Relaxed point defects in Al4SbAs3 (P-43m)

Each is one defect in a periodic cell, named by the atoms that it adds and removes. Nearby atoms may have rearranged, and its site needn't be the most stable one. Unless it was free, the lattice is the bulk crystal's, which may come from another functional.

Mo in place of one Al atom (Al23As18MoSb6, charge +1, atomic moments summing to 1.8 μB), loosely relaxed in HSE06:
48
Lattice="-5.7898 -5.7898 5.7898 -5.7898 5.7898 5.7898 -5.7898 0 -11.5796" pbc="T T T"
Al -7.288 -1.497 -10.06
Al -7.318 1.465 -7.271
As -8.669 -2.878 -5.833
Sb -5.782 -0.007 -5.787
As -8.691 2.88 -5.794
Sb -11.528 -5.74 -5.741
Al -7.283 -1.496 -4.262
Al -10.081 1.488 -4.292
Mo -10 -4.224 -4.23
As -11.613 -2.891 -2.895
As -8.683 0.005 -2.895
As -2.876 0.001 -2.879
As -11.581 2.886 -2.904
As -5.784 2.884 -2.897
Al -7.284 -4.266 -1.5
Al -15.851 -1.498 -1.496
Al -10.048 -1.506 -1.501
Al -4.282 -1.489 -1.493
Al -13.064 1.466 -1.538
Al -7.288 1.503 -1.499
Al -10.101 4.245 -1.479
As -8.683 -2.902 0.004
Sb -11.573 -0.01 -0.01
Sb -5.793 0.002 0.002
As -8.676 2.89 0.009
Al -10.065 -4.297 1.511
Al -13.054 -1.545 1.469
Al -7.299 -1.494 1.499
Al -10.075 1.497 1.503
Al -4.301 1.51 1.502
Al -7.287 4.297 1.507
As -5.801 -2.902 2.878
As -14.464 -0.043 2.901
As -8.687 0.005 2.897
As -2.902 0 2.885
As -11.568 2.899 2.898
As -5.789 2.91 2.908
Al -7.286 -4.266 4.297
Al -10.082 -1.496 4.277
Al -4.331 -1.487 4.251
Al -7.295 1.511 4.286
As -8.703 -2.897 5.781
Sb -11.585 -0.001 5.78
Sb -5.797 0.003 5.783
As -8.674 2.91 5.792
Al -7.325 -1.487 7.254
Al -10.083 1.509 7.273
As -8.701 0 8.672

Mo in place of one Al atom (Al23As18MoSb6, atomic moments summing to 2.5 μB), relaxed in HSE06:
48
Lattice="-5.7898 -5.7898 5.7898 -5.7898 5.7898 5.7898 -5.7898 0 -11.5796" pbc="T T T"
Al -7.269 -1.471 -10.073
Al -7.375 1.471 -7.223
As -8.583 -2.93 -5.904
Sb -11.575 -0.038 -5.783
Sb -5.774 -0.003 -5.8
As -8.718 2.895 -5.757
Sb -11.511 -5.705 -5.707
Al -7.273 -1.525 -4.314
Al -10.081 1.482 -4.288
Mo -10.033 -4.074 -4.198
As -8.69 -0.04 -2.913
As -2.87 -0.009 -2.883
As -11.547 2.902 -2.93
As -5.782 2.869 -2.909
As -11.747 -2.888 -2.796
Al -13.012 1.479 -1.582
Al -7.297 -4.298 -1.527
Al -15.865 -1.463 -1.464
Al -10.094 -1.527 -1.502
Al -4.276 -1.5 -1.495
Al -7.299 1.481 -1.519
Al -10.063 4.289 -1.52
As -8.68 -2.908 -0.011
Sb -11.569 0 -0.004
Sb -5.791 0.002 -0.001
As -8.676 2.891 -0.008
Al -10.056 -4.306 1.5
Al -13.06 -1.522 1.489
Al -7.301 -1.5 1.492
Al -10.073 1.503 1.5
Al -4.299 1.509 1.51
Al -7.278 4.282 1.502
As -14.471 -0.014 2.844
As -5.81 -2.898 2.884
As -8.687 0.001 2.896
As -2.913 -0.004 2.894
As -11.568 2.897 2.899
As -5.783 2.91 2.924
Al -7.275 -4.288 4.312
Al -10.088 -1.509 4.276
Al -4.288 -1.529 4.27
Al -7.279 1.488 4.301
As -8.704 -2.9 5.781
Sb -11.581 0.002 5.778
As -8.662 2.905 5.796
Al -7.344 -1.498 7.29
Al -10.087 1.517 7.282
As -8.707 0.016 8.676

Mo in place of one Al atom (Al23As18MoSb6, charge +3), loosely relaxed in HSE06:
48
Lattice="-5.7898 -5.7898 5.7898 -5.7898 5.7898 5.7898 -5.7898 0 -11.5796" pbc="T T T"
Al -7.331 -1.521 -10.025
Al -7.343 1.444 -7.246
As -8.727 -2.926 -5.806
Sb -5.797 -0.014 -5.781
As -8.701 2.887 -5.784
Sb -11.448 -5.667 -5.666
Al -10.085 1.481 -4.286
Mo -9.981 -4.217 -4.21
Al -7.276 -1.492 -4.211
As -11.573 -2.949 -2.939
As -8.677 0.017 -2.89
As -2.874 -0.009 -2.866
As -11.577 2.9 -2.91
Al -13.054 1.447 -1.56
Al -7.265 -4.233 -1.499
Al -15.815 -1.524 -1.531
Al -9.977 -1.501 -1.481
Al -4.297 -1.481 -1.493
Al -7.277 1.508 -1.494
Al -10.123 4.232 -1.451
As -8.679 -2.926 0.023
Sb -11.568 -0.023 -0.036
Sb -5.801 0 0.014
As -8.662 2.897 0.003
Al -13.021 -1.563 1.448
Al -10.072 -4.307 1.531
Al -7.304 -1.494 1.509
Al -10.055 1.488 1.48
Al -4.333 1.521 1.517
Al -7.291 4.31 1.502
As -11.565 -2.902 2.9
As -5.782 -2.923 2.878
As -14.507 -0.037 2.855
As -8.682 0.007 2.892
As -2.909 0.014 2.881
As -11.55 2.884 2.881
As -5.816 2.931 2.924
Al -4.362 -1.466 4.235
Al -7.329 -4.225 4.265
Al -10.064 -1.495 4.264
Al -7.303 1.509 4.284
As -8.711 -2.91 5.805
Sb -11.589 -0.019 5.751
Sb -5.798 0.009 5.788
As -8.667 2.93 5.771
Al -7.341 -1.469 7.23
Al -10.087 1.517 7.234
As -8.717 0.013 8.658

Mo in place of one Al atom (Al23As18MoSb6, charge -1, atomic moments summing to 1.6 μB), relaxed in HSE06:
48
Lattice="-5.7898 -5.7898 5.7898 -5.7898 5.7898 5.7898 -5.7898 0 -11.5796" pbc="T T T"
Al -7.255 -1.467 -10.109
Al -10.047 -1.54 -7.289
Al -7.341 1.487 -7.268
As -8.658 -2.956 -5.814
Sb -11.57 -0.03 -5.792
Sb -5.76 0.008 -5.815
As -8.708 2.881 -5.778
Sb -11.492 -5.69 -5.706
Al -7.284 -1.519 -4.354
Al -10.083 1.494 -4.288
Mo -10.065 -4.153 -4.125
As -5.786 -2.876 -2.899
As -8.678 -0.025 -2.92
As -2.864 -0.014 -2.888
As -11.568 2.894 -2.918
As -5.764 2.854 -2.914
As -11.734 -2.831 -2.814
Al -7.3 -4.302 -1.544
Al -15.883 -1.459 -1.461
Al -10.108 -1.496 -1.51
Al -4.275 -1.508 -1.501
Al -13.063 1.517 -1.532
Al -7.296 1.483 -1.521
Al -10.055 4.288 -1.537
As -8.681 -2.898 -0.028
Sb -11.58 0.015 0.005
Sb -5.787 -0.003 -0.003
As -8.684 2.883 -0.005
Al -10.039 -4.309 1.488
Al -13.052 -1.544 1.488
Al -7.301 -1.507 1.49
Al -10.083 1.506 1.508
Al -4.287 1.503 1.507
Al -7.278 4.272 1.497
As -14.431 -0.046 2.846
As -5.811 -2.888 2.895
As -8.69 -0.004 2.896
As -2.902 -0.011 2.885
As -5.778 2.9 2.911
Al -7.263 -4.305 4.321
Al -10.088 -1.515 4.279
Al -7.28 1.488 4.295
As -8.696 -2.895 5.782
Sb -11.584 0.005 5.778
As -8.673 2.891 5.795
Al -7.347 -1.472 7.297
Al -10.097 1.516 7.293
As -8.715 0.033 8.688

Mo in place of one Al atom (Al23As18MoSb6, charge -3, atomic moments summing to 3 μB), loosely relaxed in HSE06:
48
Lattice="-5.7898 -5.7898 5.7898 -5.7898 5.7898 5.7898 -5.7898 0 -11.5796" pbc="T T T"
Al -7.209 -1.429 -10.107
Al -10.038 -1.53 -7.282
Al -7.359 1.475 -7.281
As -8.598 -2.889 -5.872
Sb -11.58 -0.026 -5.779
Sb -5.722 0.024 -5.84
As -8.731 2.869 -5.797
Sb -11.391 -5.577 -5.566
Al -7.265 -1.513 -4.351
Al -10.074 1.498 -4.269
Mo -9.776 -3.973 -3.824
As -11.876 -2.855 -2.888
As -8.638 -0.002 -2.928
As -2.845 -0.024 -2.854
As -5.752 2.847 -2.904
As -11.598 2.859 -2.902
Al -7.732 -4.035 -1.851
Al -9.833 -1.931 -1.833
Al -4.274 -1.525 -1.498
Al -13.03 1.443 -1.477
Al -7.3 1.508 -1.506
Al -10.048 4.202 -1.505
Al -15.932 -1.413 -1.411
Sb -11.41 -0.17 -0.183
Sb -5.799 -0.014 0.016
As -8.687 2.843 0.062
As -8.648 -2.864 0.156
Al -12.974 -1.568 1.395
Al -7.247 4.333 1.447
Al -10.02 -4.322 1.535
Al -10.146 1.423 1.47
Al -4.298 1.528 1.506
Al -7.29 -1.471 1.608
As -5.797 -2.899 2.945
As -14.402 -0.294 2.854
As -2.926 -0.016 2.866
As -11.56 2.907 2.868
As -5.791 2.939 2.915
As -8.716 0.028 2.957
Al -10.176 -1.455 4.328
Al -7.292 1.526 4.318
Al -7.235 -4.336 4.39
Sb -11.761 0.174 5.626
As -8.735 -2.871 5.762
As -8.676 2.915 5.84
Al -7.417 -1.44 7.294
Al -10.175 1.483 7.251
As -8.771 0.059 8.695

Mo in place of one Al atom (Al23As18MoSb6, charge -2, atomic moments summing to 3.5 μB), relaxed in HSE06:
48
Lattice="-5.7898 -5.7898 5.7898 -5.7898 5.7898 5.7898 -5.7898 0 -11.5796" pbc="T T T"
Al -7.227 -1.441 -10.131
Al -7.343 1.488 -7.281
As -8.639 -2.854 -5.963
Sb -5.788 -0.016 -5.807
As -8.727 2.872 -5.793
Sb -11.43 -5.624 -5.637
Al -7.344 -1.56 -4.354
Al -10.09 1.489 -4.299
Mo -9.805 -4.02 -3.981
As -11.792 -2.847 -2.858
As -8.702 -0.035 -2.926
As -2.866 -0.025 -2.889
As -5.76 2.828 -2.917
As -11.581 2.873 -2.931
Al -7.409 -4.316 -1.622
Al -10.123 -1.597 -1.596
Al -4.299 -1.52 -1.521
Al -13.066 1.493 -1.54
Al -7.314 1.471 -1.528
Al -10.079 4.215 -1.481
Al -15.92 -1.437 -1.438
As -8.707 -2.914 -0.025
Sb -11.57 -0.035 -0.034
Sb -5.8 -0.01 -0.007
As -8.689 2.833 0.035
Al -10.048 -4.337 1.482
Al -13.049 -1.574 1.476
Al -7.324 -1.519 1.48
Al -10.111 1.46 1.507
Al -4.299 1.522 1.482
Al -7.275 4.28 1.477
As -2.911 0.012 2.84
As -5.829 -2.896 2.879
As -14.422 -0.228 2.93
As -8.7 -0.018 2.901
As -11.602 2.882 2.872
As -5.79 2.909 2.907
Al -4.283 -1.493 4.224
Al -7.241 -4.341 4.342
Al -10.117 -1.513 4.281
Al -7.288 1.487 4.292
Sb -11.617 0.043 5.742
As -8.706 -2.895 5.756
Sb -5.795 -0.039 5.783
As -8.673 2.909 5.785
Al -7.373 -1.473 7.294
Al -10.11 1.516 7.272
As -8.745 0.032 8.675
